Relaxed structures: I41/amd Sn(101) on P63/mmc V2AlC(0001)

3 cells of Sn(101) on 8 of V2AlC(0001), with [010] along [11-20]; the film is strained by +0.0% and −1.3% in the plane and +0.8% along its normal. The learned potential PET-MAD placed the film on the substrate, for up to three pairs of terminations. DFT then relaxed up to 6 Å on each side of the interface, with the rest of the substrate held and the rest of the film rigid, and the same atoms of each slab alone.

The interface (Al16C16Sn30V32), relaxed in r2SCAN+rVV10:
94
Lattice="-5.7595 0 0 2.8797 -9.9757 0 0 0 38.4" pbc="T T F"
Al -2.878 -8.309 6.736
Al 0.002 -8.309 6.736
Al -1.438 -5.815 6.736
Al 1.441 -5.815 6.736
Al -2.878 -3.321 6.736
Al 0.002 -3.321 6.736
Al -4.318 -0.827 6.736
Al -1.438 -0.827 6.736
V -1.439 -9.143 8.94
V 1.441 -9.143 8.94
V -2.879 -6.649 8.94
V 0.001 -6.649 8.94
V -4.319 -4.155 8.94
V -1.439 -4.155 8.94
V -2.879 -1.661 8.94
V 0.001 -1.661 8.94
C -2.88 -9.972 10.063
C 0 -9.972 10.063
C -1.44 -7.478 10.063
C 1.44 -7.478 10.063
C -2.88 -4.984 10.063
C 0 -4.984 10.063
C -4.319 -2.49 10.063
C -1.44 -2.49 10.063
V -2.879 -8.31 11.196
V 0 -8.31 11.196
V -1.44 -5.816 11.196
V 1.44 -5.816 11.196
V -2.879 -3.323 11.196
V 0 -3.323 11.196
V -4.319 -0.829 11.196
V -1.44 -0.829 11.196
Al -1.44 -9.144 13.344
Al 1.44 -9.144 13.344
Al -2.88 -6.651 13.344
Al 0 -6.651 13.344
Al -4.32 -4.157 13.344
Al -1.44 -4.157 13.344
Al -2.88 -1.663 13.344
Al 0 -1.663 13.344
V -2.876 -8.317 15.48
V 0.007 -8.309 15.485
V -1.432 -5.817 15.495
V 1.454 -5.82 15.495
V -2.87 -3.313 15.506
V 0.01 -3.314 15.494
V -4.31 -0.84 15.502
V -1.439 -0.837 15.503
C -1.441 -7.468 16.604
C 1.446 -7.481 16.612
C -2.865 -4.994 16.636
C 0.014 -4.996 16.599
C -1.438 -2.499 16.646
C -5.756 0 16.638
C -2.876 -0.001 16.639
C -4.316 -2.491 16.65
V -1.435 -9.112 17.694
V 1.439 -9.133 17.717
V -4.315 -4.167 17.706
V -1.41 -4.169 17.715
V -2.883 -6.672 17.75
V 0.006 -6.655 17.764
V -2.874 -1.662 17.783
V -0.01 -1.654 17.754
Sn 0.06 -4.683 20.032
Sn -2.847 -3.654 19.976
Sn -4.359 -0.715 19.968
Sn 1.416 -7.611 20.058
Sn -1.494 -7.537 20.055
Sn -1.453 -0.768 20.108
Sn -1.617 -9.216 22.593
Sn 1.156 -5.881 22.61
Sn -1.748 -2.613 22.571
Sn 1.241 -8.845 23.391
Sn -1.714 -5.506 23.438
Sn -4.585 -2.186 23.463
Sn -1.682 -7.755 25.461
Sn 1.198 -4.43 25.461
Sn -1.682 -1.105 25.461
Sn 1.198 -7.359 26.197
Sn -1.681 -4.034 26.197
Sn -4.561 -0.709 26.197
Sn 1.194 -9.579 28.273
Sn -1.686 -6.253 28.273
Sn -4.566 -2.928 28.273
Sn -1.683 -9.179 29.037
Sn 1.196 -5.853 29.037
Sn -1.683 -2.528 29.037
Sn 1.193 -8.19 31.026
Sn -1.687 -4.865 31.026
Sn -4.567 -1.539 31.026
Sn -1.688 -7.739 31.746
Sn 1.192 -4.414 31.746
Sn -1.688 -1.089 31.746

The strained slab of I41/amd Sn(101) alone (Sn30), relaxed in r2SCAN+rVV10:
30
Lattice="-5.7595 0 0 2.8797 -9.9757 0 0 0 25.6" pbc="T T F"
Sn 1.242 -7.415 6.849
Sn -4.518 -0.757 6.847
Sn -1.638 -4.099 6.87
Sn -1.651 -6.979 7.591
Sn -4.532 -3.633 7.596
Sn -1.651 -0.315 7.597
Sn -1.615 -9.254 9.537
Sn 1.265 -5.923 9.528
Sn -1.615 -2.594 9.541
Sn 1.261 -8.878 10.345
Sn -1.619 -5.555 10.339
Sn -4.498 -2.232 10.348
Sn -1.574 -7.766 12.45
Sn -4.454 -4.44 12.45
Sn -1.575 -1.115 12.45
Sn 1.306 -7.37 13.186
Sn -1.574 -4.045 13.186
Sn -4.454 -0.72 13.186
Sn 1.301 -9.589 15.263
Sn -1.579 -6.264 15.263
Sn -4.459 -2.939 15.263
Sn -1.576 -9.189 16.026
Sn 1.304 -5.864 16.026
Sn -1.576 -2.539 16.026
Sn 1.3 -8.2 18.015
Sn -1.58 -4.875 18.015
Sn -4.46 -1.55 18.015
Sn -1.581 -7.75 18.736
Sn -4.461 -4.425 18.736
Sn -1.581 -1.099 18.736
